Relaxed point defects in SmBi3O6 (P21/c)

Each is one defect in a periodic cell, named by the atoms that it adds and removes. Nearby atoms may have rearranged, and its site needn't be the most stable one. Unless it was free, the lattice is the bulk crystal's, which may come from another functional.

Sm in place of one O atom (Bi24O47Sm9, charge -2, atomic moments summing to 0.6 μB), loosely relaxed in r2SCAN:
80
Lattice="-11.2879 0 0.5543 5.0089 0 10.8734 -5.644 11.1137 0.2772" pbc="T T T"
O -5.713 7.034 0.598
O -14.223 6.893 0.768
O -11.386 7.288 0.826
O -7.879 9.953 0.785
O -13.637 9.897 1.056
Bi -1.513 2.936 1.386
Sm -4.303 5.351 1.475
Bi -6.299 2.387 1.704
Sm -9.95 5.669 1.675
Sm -9.506 2.6 1.814
Bi -9.574 11.043 1.801
Bi -7.271 8.284 1.95
Bi -15.686 10.504 2.107
Bi -12.946 8.29 2.234
O -2.731 1.122 2.805
O -2.795 3.965 2.796
O -5.722 4.124 2.975
O -11.333 4.223 3.012
O -8.542 4.198 2.953
O -3.438 6.661 3.236
O -5.848 9.728 3.291
O -8.931 6.803 3.395
O -8.786 9.534 3.365
O -11.538 9.754 3.431
O -14.461 9.541 3.704
Bi -4.234 2.599 4.134
Bi -7.495 5.411 4.302
Bi -1.995 5.47 4.269
Bi -4.491 8.475 4.559
Bi -10.159 8.524 4.675
Sm -7.332 10.85 4.743
Bi -10.394 3.033 4.956
Sm -12.954 10.895 4.989
O -0.34 1.352 5.402
O -3.395 4.342 5.426
O -5.925 1.528 5.518
O -3.031 1.306 5.703
O -8.629 4.321 5.772
O -8.748 1.345 5.946
O -3.137 9.65 5.86
O -2.546 6.89 6.048
O -8.821 9.615 6.118
O -5.919 9.556 6.178
O -11.593 9.636 6.26
O -8.031 6.889 6.366
Sm 1.098 0.119 6.806
Sm -4.576 0.131 6.999
Bi -1.689 2.428 6.957
Bi -7.366 2.422 7.123
Bi -4.214 5.852 7.086
Bi -9.697 5.787 7.314
Bi -1.889 8.567 7.314
Bi -7.59 8.595 7.598
O -6.445 0.72 8.198
O -0.666 0.949 8.2
O 2.408 1.713 8.157
O -3.185 4.521 8.306
O -3.327 1.794 8.373
O -3.358 7.314 8.507
O -0.365 6.522 8.65
O -8.859 4.457 8.709
O -3.247 10.017 8.676
O -8.95 7.235 8.884
O -9.02 10.089 8.91
O -5.799 6.321 9.092
Bi 3.487 0.319 9.498
Bi 1.024 2.976 9.452
Bi -4.741 3.218 9.48
Bi -2.5 0.414 9.9
Sm -2.04 5.667 10.035
Bi -4.879 8.049 9.953
Sm -7.7 5.695 10.293
Bi -10.558 7.967 10.362
O -4.369 1.379 10.741
O 1.802 1.355 10.701
O -0.646 4.069 10.914
O 2.216 4.119 10.949
O -3.685 4.185 11.055
O -6.299 3.911 11.243
O -3.541 7.071 11.284

Bi in place of one O atom (Bi25O47Sm8, charge +1), loosely relaxed in r2SCAN:
80
Lattice="-11.2879 0 0.5543 5.0089 0 10.8734 -5.644 11.1137 0.2772" pbc="T T T"
O -5.529 7.078 0.42
O -8.58 9.651 0.672
O -14.064 6.826 0.766
O -11.326 6.99 0.816
O -13.766 9.582 1.016
Bi -1.326 3.015 1.312
Sm -4.224 5.347 1.385
Bi -7.04 3.094 1.603
Sm -9.891 5.4 1.686
Bi -7.414 8.179 1.851
Bi -9.944 10.856 2.056
Bi -12.925 7.995 2.203
Bi -15.079 10.856 2.343
O -3.048 1.127 2.727
O -2.917 3.811 2.819
O -5.926 4.543 2.775
O -11.639 4.582 3.02
O -3.005 6.62 2.978
O -8.52 3.957 3.055
O -8.302 1.215 3.242
O -8.532 6.7 3.181
O -8.723 9.434 3.237
O -5.48 10.195 3.304
O -14.133 9.442 3.752
O -11.018 10.478 4.045
Bi -4.272 2.619 4.074
Bi -1.923 5.28 4.186
Bi -9.838 2.591 4.361
Bi -7.503 5.357 4.444
Bi -4.455 8.688 4.523
Sm -7.344 11.004 4.526
Bi -10.158 8.618 4.791
O -0.427 1.599 5.202
Sm -12.96 11 5.181
O -3.545 4.231 5.34
O -3.133 1.419 5.531
O -8.953 4.122 5.675
O -8.839 1.463 5.924
O -3.222 9.774 5.929
O -2.497 6.884 5.995
O -6.043 9.636 5.955
O -8.764 9.702 5.996
O -8.464 6.947 6.135
O -6.116 1.423 6.19
O -11.494 9.385 6.501
Sm 0.854 0.255 6.634
Bi -1.859 2.7 6.778
Sm -4.451 0.1 6.95
Bi -4.207 5.866 7.131
Bi -7.671 2.711 7.224
Bi -1.789 8.434 7.271
Bi -9.954 5.909 7.436
Bi -7.51 8.514 7.39
O 2.334 1.597 8.041
O -0.634 1.417 8.104
O -3.241 1.737 8.242
O -3.053 4.52 8.252
O -0.383 6.852 8.396
O -8.924 4.453 8.584
O -3.356 7.298 8.574
O -8.561 10.079 8.687
O -8.905 7.201 8.824
O -4.708 10.085 8.829
O -5.758 6.076 8.94
Bi 0.943 2.964 9.42
Bi -2.058 0.462 9.598
Bi -4.59 3.186 9.657
Bi -3.111 10.975 9.835
Sm -1.94 5.808 9.917
Bi -4.988 7.906 9.983
Bi -5.834 0.323 10.093
Sm -7.623 5.601 10.213
Bi -10.361 8.128 10.387
O 1.337 1.224 10.669
O -3.855 1.376 10.783
O -0.619 4.036 10.826
O 2.289 4.036 10.91
O -6.21 3.96 11.197
O -3.352 4.206 11.169
O -3.479 6.936 11.288

Bi in place of one O atom (Bi25O47Sm8, charge +3), loosely relaxed in r2SCAN:
80
Lattice="-11.2879 0 0.5543 5.0089 0 10.8734 -5.644 11.1137 0.2772" pbc="T T T"
O -8.376 4.363 0.42
O -5.643 7.429 0.535
O -8.619 7.041 0.583
O -11.35 7.071 0.881
O -7.541 9.944 1.004
O -13.845 10.097 1.016
Bi -5.275 9.971 1.314
Bi -1.51 3.018 1.386
Sm -4.203 5.673 1.428
Bi -6.82 3.485 1.637
Sm -10.029 5.315 1.798
Bi -9.358 10.856 1.76
Bi -8.604 0.66 2.04
Bi -7.429 7.797 2.235
Bi -12.986 8.388 2.23
O -6.283 5.371 2.564
O -2.986 4.012 2.807
O -2.911 1.085 2.885
O -8.553 3.723 3.124
O -2.885 6.811 3.052
O -11.513 4.24 3.345
O -5.908 9.722 3.297
O -8.769 9.351 3.353
O -8.922 6.535 3.497
O -11.529 9.685 3.545
O -14.53 9.692 3.593
Bi -4.232 2.534 4.238
Bi -1.967 5.318 4.278
Bi -10.16 2.65 4.473
Bi -7.765 5.184 4.632
Bi -4.439 8.545 4.553
Sm -7.358 10.855 4.733
Bi -10.172 8.439 4.773
Sm -12.815 10.754 5.133
O -0.344 1.596 5.301
O -3.472 4.161 5.478
O -5.853 1.432 5.559
O -3.057 1.358 5.672
O -9.457 4.194 5.718
O -8.665 1.328 5.816
O -3.102 9.633 5.843
O -5.827 9.601 6.006
O -2.719 6.829 6.12
O -8.783 9.601 6.066
O -8.357 6.732 6.296
O -11.502 9.498 6.452
Sm 1.138 0.153 6.709
Bi -1.703 2.495 6.923
Sm -4.49 0.072 7.07
Bi -7.32 2.392 7.097
Bi -4.288 5.776 7.245
Bi -1.98 8.477 7.371
Bi -10.06 5.819 7.454
Bi -7.572 8.41 7.476
O -0.65 0.912 7.984
O 2.427 1.766 8.09
O -6.362 0.836 8.223
O -3.19 1.641 8.437
O -3.211 4.475 8.53
O -0.359 6.696 8.571
O -3.336 10.068 8.647
O -3.441 7.27 8.651
O -9.078 4.503 8.757
O -8.99 7.249 8.765
O -8.764 9.958 8.847
O -5.964 6.499 8.958
Bi 3.442 0.367 9.404
Bi 1.052 3.041 9.506
Bi -1.992 0.245 9.678
Bi -4.372 3.071 9.821
Sm -1.99 5.951 10.047
Bi -5.002 8.001 10.128
Bi -10.425 8.176 10.139
Sm -7.7 5.711 10.279
O 1.879 1.352 10.737
O -0.562 4.315 10.863
O -3.136 1.732 11.038
O 2.197 4.196 10.978
O -6.354 4.023 11.295
O -9.209 7.074 11.484

Bi in place of one O atom (Bi25O47Sm8, charge +5), loosely relaxed in r2SCAN:
80
Lattice="-11.2879 0 0.5543 5.0089 0 10.8734 -5.644 11.1137 0.2772" pbc="T T T"
O -8.399 4.136 0.421
O -8.491 7.006 0.502
O -11.258 7.004 0.851
O -13.328 9.566 0.945
O -5.165 8.058 1.02
O -7.373 10.003 1.119
Bi -1.529 3.031 1.427
Sm -4.219 5.707 1.453
Bi -5.05 10.152 1.509
Bi -7.265 0.214 1.747
Bi -6.821 3.578 1.746
Bi -9.251 10.874 1.687
Sm -9.984 5.214 1.793
Bi -12.726 7.942 2.186
Bi -7.39 7.855 2.2
O -6.382 5.543 2.425
O -3.033 4.13 2.767
O -2.896 1.119 2.852
O -8.526 3.832 3.217
O -11.482 4.229 3.289
O -3.257 6.941 3.274
O -8.769 9.381 3.332
O -14.487 10.952 3.321
O -11.746 9.855 3.426
O -9.049 6.636 3.463
O -5.64 9.676 3.468
Bi -4.271 2.51 4.2
Bi -2.134 5.425 4.346
Bi -10.147 2.63 4.432
Bi -7.973 5.335 4.732
Bi -10.193 8.469 4.723
Sm -7.361 10.86 4.713
Bi -4.708 8.228 4.852
O -0.358 1.568 5.248
Sm -12.98 10.811 5.195
O -5.917 1.472 5.515
O -3.519 4.127 5.459
O -3.071 1.36 5.612
O -9.581 4.229 5.735
O -3.254 9.497 5.708
O -8.703 1.352 5.902
O -8.861 9.64 5.998
O -2.893 6.744 6.113
O -8.86 6.877 6.232
O -5.983 9.583 6.186
O -11.609 9.563 6.487
Sm 1.105 0.147 6.698
Bi -1.714 2.549 6.815
Sm -4.56 0.141 6.995
Bi -7.389 2.505 7.126
Bi -4.436 5.66 7.287
Bi -2.013 8.424 7.321
Bi -7.724 8.412 7.436
Bi -10.232 5.789 7.598
O -0.585 1.054 7.953
O 2.45 1.736 8.101
O -6.235 1.11 8.312
O -3.159 1.658 8.339
O -3.309 4.39 8.519
O -3.17 10.048 8.503
O -3.484 7.209 8.59
O -9.06 4.428 8.698
O -8.786 9.945 8.711
O -9.035 7.164 8.841
O -0.376 6.811 8.925
O -5.954 6.44 8.975
Bi 3.55 0.356 9.365
Bi -1.985 0.257 9.469
Bi 1.079 2.977 9.517
Bi -4.482 2.81 9.883
Sm -2.125 5.727 9.933
Bi -4.944 7.963 10.067
Sm -7.693 5.581 10.222
Bi -10.266 8.256 10.282
O 1.954 1.289 10.678
O -0.585 4.334 10.928
O -3.516 1.169 10.971
O 2.19 4.161 10.968
O -6.336 3.931 11.26
O -9.076 6.953 11.548

Bi in place of one O atom (Bi25O47Sm8, charge -1), loosely relaxed in r2SCAN:
80
Lattice="-11.2879 0 0.5543 5.0089 0 10.8734 -5.644 11.1137 0.2772" pbc="T T T"
O -8.339 4.248 0.534
O -8.461 6.97 0.478
O -5.582 7.23 0.516
O -8.264 9.746 0.724
O -14.1 7.049 0.758
O -11.213 7.135 0.775
O -13.781 9.819 0.83
Bi -1.443 3.129 1.34
Sm -4.23 5.571 1.546
Bi -7.043 3.104 1.787
Sm -9.9 5.478 1.786
Bi -7.3 8.21 1.885
Bi -9.857 10.867 1.999
Bi -15.21 11.051 2.064
Bi -12.928 8.272 2.151
O -3.198 1.132 2.943
O -2.93 3.979 2.871
O -6.023 4.937 2.88
O -2.85 6.777 3.01
O -8.444 1.273 3.11
O -5.622 10.244 3.093
O -8.537 4.011 3.243
O -11.62 4.692 3.154
O -8.587 6.76 3.305
O -8.749 9.48 3.254
O -14.302 9.554 3.423
O -11.319 10.122 3.476
Bi -1.852 5.331 4.202
Bi -4.547 8.648 4.229
Bi -4.291 2.619 4.302
Bi -9.864 2.586 4.451
Bi -7.497 5.417 4.498
Sm -7.341 10.976 4.523
Bi -10.168 8.545 4.725
Sm -12.926 10.99 4.925
O -0.36 1.568 5.171
O -3.191 9.693 5.537
O -5.87 1.448 5.623
O -3.052 1.368 5.624
O -3.252 4.088 5.552
O -6.007 9.482 5.754
O -8.735 1.343 5.853
O -9.001 4.017 5.908
O -8.805 9.717 5.938
O -3.046 6.914 5.96
O -8.647 7.017 6.18
O -11.543 9.528 6.237
Sm 0.945 0.061 6.468
Sm -4.531 0.06 6.878
Bi -1.715 2.396 6.931
Bi -4.203 5.571 7.248
Bi -2.193 8.511 7.166
Bi -7.806 2.659 7.346
Bi -7.627 8.514 7.392
Bi -9.938 5.759 7.557
O -0.892 0.553 7.79
O 1.894 1.735 7.886
O -3.796 9.586 8.179
O -3.306 1.55 8.394
O -3 4.313 8.502
O -3.21 7.027 8.633
O -8.713 4.4 8.694
O -8.904 9.861 8.734
O -0.03 6.207 8.803
O -8.859 7.157 8.813
O -5.818 6.379 8.874
Bi 2.243 0.076 9.561
Bi -6.233 0.243 9.647
Bi -2.171 0.138 9.655
Bi 0.98 3.262 9.666
Bi -4.456 2.944 9.885
Bi -4.801 7.959 9.942
Sm -1.923 5.696 10.075
Sm -7.548 5.786 10.296
Bi -10.446 8.052 10.281
O 1.802 1.832 11
O 2.279 4.401 10.995
O -3.295 1.588 11.106
O -0.556 4.048 11.113
O -6.253 4.066 11.295

Bi in place of one O atom (Bi25O47Sm8, charge -3), loosely relaxed in r2SCAN:
80
Lattice="-11.2879 0 0.5543 5.0089 0 10.8734 -5.644 11.1137 0.2772" pbc="T T T"
O -5.583 7.03 0.413
O -14.133 6.986 0.727
O -11.205 7.23 0.716
O -8.061 9.797 0.769
O -13.889 9.756 1.063
Bi -1.336 3.216 1.198
Sm -4.298 5.332 1.367
Bi -7.096 2.974 1.663
Sm -9.838 5.489 1.697
Bi -9.667 10.798 1.861
Bi -9.434 0.001 2.024
Bi -7.23 8.171 1.951
Bi -13.07 8.109 2.272
O -11.902 5.015 2.696
O -2.915 3.829 2.756
O -5.953 4.465 2.781
O -2.979 0.948 2.888
O -7.851 1.006 2.941
O -8.633 3.782 2.918
O -3.222 6.725 2.936
O -8.377 6.59 3.184
O -8.78 9.24 3.238
O -5.779 9.785 3.273
O -14.309 9.48 3.665
O -11.317 10.015 3.709
Bi -1.984 5.314 4.149
Bi -4.26 2.548 4.204
Bi -7.778 5.048 4.422
Bi -4.476 8.446 4.396
Bi -10.974 3.033 4.571
Sm -7.412 10.695 4.62
Bi -10.247 8.495 4.777
O -9.878 4.959 5.019
Sm -12.921 10.914 5.075
O -3.637 4.327 5.33
O -0.455 0.908 5.59
O -3.069 1.407 5.658
O -5.897 1.464 5.655
O -3.317 9.689 5.767
O -8.92 9.651 6.01
O -2.632 6.838 6.07
O -6.103 9.049 6.051
O -8.498 6.855 6.237
O -11.586 9.429 6.426
Bi -9.388 2.088 6.712
Sm -4.537 0.093 7.035
Bi -1.559 2.25 6.977
Bi -4.289 5.831 7.082
Bi -9.817 5.543 7.34
Bi -1.885 8.467 7.31
Sm -4.91 10.55 7.269
Bi -6.812 2.727 7.609
Bi -7.695 8.325 7.563
O -8.093 4.731 8.233
O -0.64 0.728 8.334
O -3.179 1.604 8.442
O -3.298 4.507 8.371
O -0.577 6.926 8.426
O -6.213 0.698 8.46
O -3.469 7.312 8.569
O -3.215 10.292 8.714
O -6.115 6.938 8.771
O -9.157 7.098 8.934
O -9.067 9.956 8.985
O -8.023 2.289 9.497
Bi 1.104 2.825 9.537
Bi 3.641 0.316 9.672
Bi -4.5 3.035 9.791
Bi -2.326 0.175 9.894
Sm -1.98 5.779 9.896
Bi -4.854 8.174 10.083
Sm -7.578 5.811 10.215
Bi -10.503 8.114 10.309
O -0.54 4.061 10.662
O 1.672 1.229 10.804
O 2.243 4.243 10.794
O -3.853 1.352 11.083
O -6.129 4.156 11.1
O -3.31 4.219 11.177
O -3.496 6.991 11.265

Bi in place of one O atom (Bi25O47Sm8, charge +2, atomic moments summing to 0.7 μB), loosely relaxed in r2SCAN:
80
Lattice="-11.2879 0 0.5543 5.0089 0 10.8734 -5.644 11.1137 0.2772" pbc="T T T"
O -8.545 6.944 0.54
O -5.625 7.273 0.496
O -14.134 7.093 0.786
O -11.276 7.087 0.915
O -7.893 9.77 0.878
O -13.206 9.851 1.014
Bi -0.018 0.01 1.176
Bi -1.531 3.064 1.372
Sm -4.234 5.584 1.467
Bi -6.852 3.325 1.635
Sm -9.944 5.31 1.779
Bi -9.616 10.745 1.932
Bi -8.391 0.231 2.004
Bi -7.305 7.989 2.031
Bi -12.793 8.159 2.283
O -6.193 5.101 2.628
O -2.978 3.976 2.833
O -3.025 1.057 2.885
O -8.514 3.755 3.121
O -3.08 6.724 3.167
O -5.812 9.925 3.193
O -11.473 4.234 3.286
O -8.842 6.591 3.439
O -8.674 9.36 3.379
O -11.278 9.878 3.59
O -14.218 9.57 3.71
Bi -4.275 2.535 4.232
Bi -2.04 5.321 4.348
Bi -10.132 2.679 4.415
Bi -4.404 8.58 4.42
Bi -7.721 5.241 4.584
Sm -7.37 10.893 4.731
Bi -10.071 8.436 4.8
O -0.353 1.638 5.229
Sm -12.753 10.718 5.196
O -3.539 4.186 5.488
O -5.83 1.442 5.595
O -3.067 1.393 5.662
O -9.435 4.236 5.673
O -8.641 1.306 5.76
O -5.873 9.594 5.929
O -3.117 9.597 5.854
O -8.798 9.658 6.097
O -2.682 6.802 6.159
O -8.378 6.841 6.326
O -11.491 9.447 6.53
Sm 1.097 0.136 6.609
Bi -1.706 2.534 6.872
Sm -4.491 0.102 7.117
Bi -7.363 2.39 7.103
Bi -4.358 5.827 7.255
Bi -1.977 8.472 7.373
Bi -10.003 5.868 7.506
Bi -7.579 8.47 7.549
O -0.72 0.881 7.843
O 2.329 1.737 7.993
O -6.428 0.809 8.228
O -3.178 1.724 8.409
O -3.336 4.486 8.523
O -0.332 6.74 8.628
O -3.585 10.008 8.622
O -8.936 4.526 8.724
O -3.411 7.246 8.668
O -5.977 6.628 8.943
O -8.999 7.305 8.877
O -8.774 10.033 8.893
Bi 3.212 0.298 9.386
Bi 1.043 3.087 9.465
Bi -1.962 0.312 9.646
Bi -4.464 2.996 9.808
Sm -1.988 5.834 10.006
Bi -4.875 8.076 10.126
Sm -7.666 5.769 10.292
Bi -10.475 8.182 10.372
O 1.734 1.394 10.659
O -0.594 4.178 10.876
O 2.168 4.259 10.93
O -3.415 1.459 10.99
O -6.349 4.06 11.271
O -3.37 4.212 11.264

Bi in place of one O atom (Bi25O47Sm8, charge +4, atomic moments summing to 0.7 μB), loosely relaxed in r2SCAN:
80
Lattice="-11.2879 0 0.5543 5.0089 0 10.8734 -5.644 11.1137 0.2772" pbc="T T T"
O -8.555 6.983 0.613
O -5.531 7.761 0.8
O -11.309 7.026 0.892
O -7.692 9.86 0.951
O -13.71 10.009 0.989
Bi -5.558 9.885 1.158
Bi -1.56 2.998 1.379
Sm -4.183 5.692 1.439
Bi -6.84 3.488 1.641
Sm -10.046 5.248 1.79
Bi -9.468 10.818 1.805
Bi -8.562 0.507 2.008
Bi -12.939 8.345 2.27
Bi -7.487 7.673 2.359
O -6.341 5.428 2.474
O -3.011 4.048 2.782
O -2.954 1.066 2.863
O -8.549 3.705 3.134
O -2.888 6.82 3.062
O -5.853 9.785 3.207
O -11.538 4.195 3.326
O -8.772 9.333 3.36
O -9 6.478 3.534
O -11.455 9.816 3.542
O -14.367 9.69 3.641
Bi -4.243 2.532 4.249
Bi -1.974 5.315 4.289
Bi -10.172 2.623 4.446
Bi -4.392 8.564 4.479
Bi -7.825 5.151 4.697
Sm -7.358 10.847 4.694
Bi -10.208 8.49 4.802
Sm -12.799 10.773 5.171
O -0.345 1.586 5.26
O -3.464 4.15 5.48
O -5.831 1.473 5.589
O -3.048 1.348 5.652
O -9.529 4.198 5.709
O -8.654 1.348 5.797
O -5.836 9.591 5.945
O -3.099 9.627 5.85
O -2.712 6.824 6.126
O -8.777 9.605 6.067
O -8.371 6.72 6.306
O -11.483 9.527 6.478
Sm 1.135 0.144 6.669
Bi -1.685 2.499 6.876
Sm -4.47 0.102 7.086
Bi -7.327 2.423 7.102
Bi -4.286 5.785 7.251
Bi -7.521 8.42 7.427
Bi -1.993 8.494 7.388
Bi -10.069 5.84 7.494
O -0.661 0.891 7.923
O 2.378 1.79 8.05
O -6.371 0.873 8.238
O -3.157 1.66 8.42
O -3.183 4.502 8.551
O -3.334 10.079 8.609
O -0.284 6.757 8.731
O -3.424 7.276 8.664
O -9.065 4.514 8.753
O -8.929 7.261 8.77
O -8.728 9.955 8.849
O -5.931 6.502 8.978
Bi 3.362 0.426 9.382
Bi 1.011 3.069 9.504
Bi -1.945 0.267 9.65
Bi -4.373 3.036 9.797
Sm -2.008 5.919 10.023
Bi -10.253 8.274 10.116
Bi -4.971 7.988 10.184
Sm -7.673 5.688 10.277
O 1.756 1.352 10.706
O -0.565 4.343 10.888
O -3.197 1.645 11.031
O 2.179 4.207 10.966
O -6.375 3.971 11.287
O -3.376 4.31 11.278
O -9.16 7.09 11.516

Bi in place of one O atom (Bi25O47Sm8, charge -2, atomic moments summing to 0.7 μB), loosely relaxed in r2SCAN:
80
Lattice="-11.2879 0 0.5543 5.0089 0 10.8734 -5.644 11.1137 0.2772" pbc="T T T"
O -5.583 7.033 0.447
O -11.216 7.261 0.693
O -8.1 9.811 0.75
O -14.145 6.978 0.757
O -13.771 9.753 1.048
Bi -1.367 3.237 1.198
Sm -4.312 5.343 1.405
Bi -7.124 2.995 1.695
Sm -9.866 5.539 1.666
Bi -7.251 8.201 1.937
Bi -9.696 10.809 1.859
Bi -15.065 11.044 2.249
Bi -13.008 8.088 2.262
O -11.933 5.05 2.647
O -2.933 3.801 2.761
O -6.044 4.542 2.792
O -3.009 0.951 2.896
O -7.946 1.014 2.977
O -8.721 3.789 3.005
O -3.132 6.655 3.01
O -8.416 6.618 3.166
O -8.79 9.266 3.235
O -5.768 9.816 3.262
O -14.309 9.436 3.626
O -11.335 10.01 3.698
Bi -1.972 5.245 4.142
Bi -4.284 2.501 4.217
Bi -10.543 2.947 4.332
Bi -4.496 8.454 4.384
Bi -7.767 5.155 4.46
Sm -7.415 10.713 4.62
Bi -10.245 8.504 4.772
O -9.873 4.966 5.038
Sm -12.935 10.896 5.061
O -3.594 4.248 5.355
O -0.444 0.948 5.562
O -3.087 1.364 5.647
O -5.92 1.449 5.67
O -3.323 9.679 5.743
O -6.096 9.063 6.029
O -8.91 9.636 6.016
O -2.595 6.786 6.052
O -8.472 6.848 6.25
O -11.586 9.425 6.419
Bi -9.425 2.15 6.763
Sm -4.545 0.071 7.045
Bi -1.592 2.246 6.964
Bi -4.264 5.793 7.081
Sm -4.906 10.571 7.244
Bi -1.883 8.437 7.29
Bi -9.861 5.602 7.363
Bi -6.808 2.704 7.613
Bi -7.68 8.337 7.563
O -0.605 0.796 8.307
O -8.216 4.696 8.285
O -3.165 1.596 8.421
O -3.282 4.494 8.409
O -6.197 0.72 8.485
O -0.564 6.934 8.464
O -3.459 7.29 8.544
O -3.217 10.28 8.692
O -6.112 6.89 8.752
O -9.15 7.138 8.936
O -9.06 9.959 8.991
O -8.072 2.271 9.473
Bi 1.078 2.84 9.556
Bi 3.611 0.312 9.674
Bi -4.486 3.033 9.804
Bi -2.292 0.175 9.883
Sm -1.976 5.782 9.923
Bi -4.858 8.172 10.033
Sm -7.598 5.804 10.208
Bi -10.494 8.127 10.335
O -0.558 4.032 10.731
O 1.662 1.258 10.822
O 2.223 4.241 10.815
O -3.774 1.361 11.089
O -6.136 4.157 11.08
O -3.323 4.235 11.233
O -3.505 7.014 11.241

Bi in place of one Sm atom (Bi25O48Sm7, charge +2), loosely relaxed in r2SCAN:
80
Lattice="-11.2879 0 0.5543 5.0089 0 10.8734 -5.644 11.1137 0.2772" pbc="T T T"
O -8.527 6.945 0.453
O -5.63 7.091 0.49
O -14.157 6.985 0.739
O -8.122 9.783 0.667
O -11.286 7.065 0.794
O -13.696 9.831 1.02
Bi -1.395 3.056 1.385
Sm -4.264 5.426 1.474
Bi -7.008 3.088 1.675
Sm -9.903 5.381 1.73
Bi -7.343 8.147 1.896
Bi -9.643 10.886 1.919
Bi -12.962 8.132 2.198
Bi -15.295 10.883 2.176
O -2.881 3.904 2.849
O -5.946 4.573 2.834
O -2.936 1.13 2.869
O -2.991 6.682 3.022
O -8.59 1.116 3.12
O -8.528 3.889 3.115
O -11.559 4.514 3.127
O -8.642 6.671 3.278
O -8.669 9.458 3.283
O -5.629 10.135 3.359
O -14.324 9.436 3.574
O -11.226 10.166 3.595
Bi -4.217 2.644 4.194
Bi -1.893 5.344 4.231
Bi -9.908 2.631 4.405
Bi -7.598 5.338 4.531
Bi -4.506 8.674 4.459
Bi -10.183 8.63 4.734
Sm -7.349 10.95 4.679
Sm -12.947 10.958 4.929
O -0.226 1.495 5.412
O -3.39 4.221 5.449
O -6.012 1.536 5.638
O -3.057 1.417 5.678
O -9.142 4.2 5.681
O -3.205 9.795 5.792
O -8.799 1.335 5.953
O -2.643 6.927 6.019
O -8.808 9.689 6.045
O -5.841 9.745 6.191
O -8.422 6.87 6.314
O -11.594 9.535 6.357
Bi 0.994 0.22 6.712
Sm -4.612 0.159 7.033
Bi -1.76 2.484 7.021
Bi -7.386 2.444 7.213
Bi -4.252 5.816 7.183
Bi -1.974 8.535 7.22
Bi -9.967 5.755 7.461
Bi -7.712 8.49 7.58
O -0.59 0.842 8.014
O 2.262 1.596 7.993
O -6.342 0.965 8.397
O -3.194 1.636 8.429
O -3.23 4.435 8.399
O -0.344 6.602 8.547
O -3.685 10.084 8.458
O -3.346 7.256 8.595
O -8.944 4.42 8.743
O -5.926 6.457 8.885
O -9.016 7.204 8.874
O -9.038 9.965 8.884
Bi 3.221 0.177 9.47
Bi 1.023 3.027 9.53
Bi -4.596 2.967 9.789
Bi -2.353 0.155 9.902
Sm -1.999 5.724 9.966
Bi -4.918 7.992 10.035
Sm -7.643 5.691 10.259
Bi -10.545 8.04 10.318
O 1.883 1.392 10.686
O -0.622 4.026 10.922
O -3.91 1.265 10.971
O 2.239 4.163 10.99
O -6.282 3.98 11.2
O -3.385 4.122 11.237

Bi in place of one Sm atom (Bi25O48Sm7, charge +1, atomic moments summing to 0.9 μB), relaxed in r2SCAN:
80
Lattice="-11.2879 0 0.5543 5.0089 0 10.8734 -5.644 11.1137 0.2772" pbc="T T T"
O -8.519 6.952 0.457
O -5.624 7.096 0.497
O -14.156 6.983 0.742
O -8.1 9.776 0.692
O -11.28 7.073 0.791
O -13.685 9.821 1.008
Bi -1.401 3.06 1.381
Sm -4.265 5.414 1.466
Bi -7.015 3.092 1.674
Sm -9.911 5.382 1.727
Bi -7.337 8.143 1.914
Bi -9.641 10.875 1.913
Bi -12.958 8.136 2.201
Bi -15.285 10.872 2.163
O -2.898 3.885 2.84
O -5.961 4.593 2.825
O -2.945 1.112 2.866
O -2.974 6.662 3.009
O -8.59 1.102 3.111
O -8.537 3.884 3.118
O -11.586 4.539 3.107
O -8.655 6.666 3.278
O -8.672 9.448 3.29
O -5.618 10.153 3.35
O -14.326 9.428 3.56
O -11.227 10.178 3.607
Bi -4.248 2.615 4.191
Bi -1.913 5.315 4.232
Bi -9.912 2.614 4.437
Bi -4.53 8.652 4.45
Bi -7.618 5.333 4.532
Bi -10.191 8.639 4.743
Sm -7.338 10.952 4.681
Sm -12.964 10.96 4.938
O -0.305 1.547 5.37
O -3.447 4.213 5.433
O -5.989 1.535 5.636
O -3.078 1.414 5.672
O -9.192 4.243 5.675
O -3.183 9.724 5.759
O -8.746 1.4 5.928
O -2.649 6.885 6.028
O -8.819 9.699 6.049
O -5.901 9.616 6.131
O -8.407 6.885 6.309
O -11.59 9.542 6.359
Bi 0.984 0.181 6.738
Sm -4.605 0.16 7.03
Bi -1.76 2.487 6.995
Bi -7.366 2.458 7.228
Bi -4.264 5.809 7.181
Bi -1.979 8.525 7.218
Bi -9.968 5.782 7.46
Bi -7.684 8.509 7.556
O -0.668 0.864 8.047
O 2.356 1.65 8.083
O -6.315 0.969 8.396
O -3.221 1.656 8.422
O -3.243 4.444 8.408
O -3.537 10.046 8.545
O -0.329 6.578 8.576
O -3.349 7.247 8.592
O -8.941 4.442 8.725
O -5.924 6.473 8.887
O -9.013 7.217 8.876
O -9.02 9.985 8.88
Bi 3.286 0.213 9.513
Bi 1.049 3.003 9.509
Bi -4.601 2.965 9.777
Bi -2.338 0.191 9.875
Sm -1.997 5.72 9.971
Bi -4.893 8.005 10.031
Sm -7.642 5.706 10.255
Bi -10.535 8.04 10.318
O 1.853 1.374 10.711
O -0.632 4.027 10.925
O -3.912 1.282 10.97
O 2.24 4.16 10.974
O -6.292 3.988 11.197
O -3.393 4.127 11.238
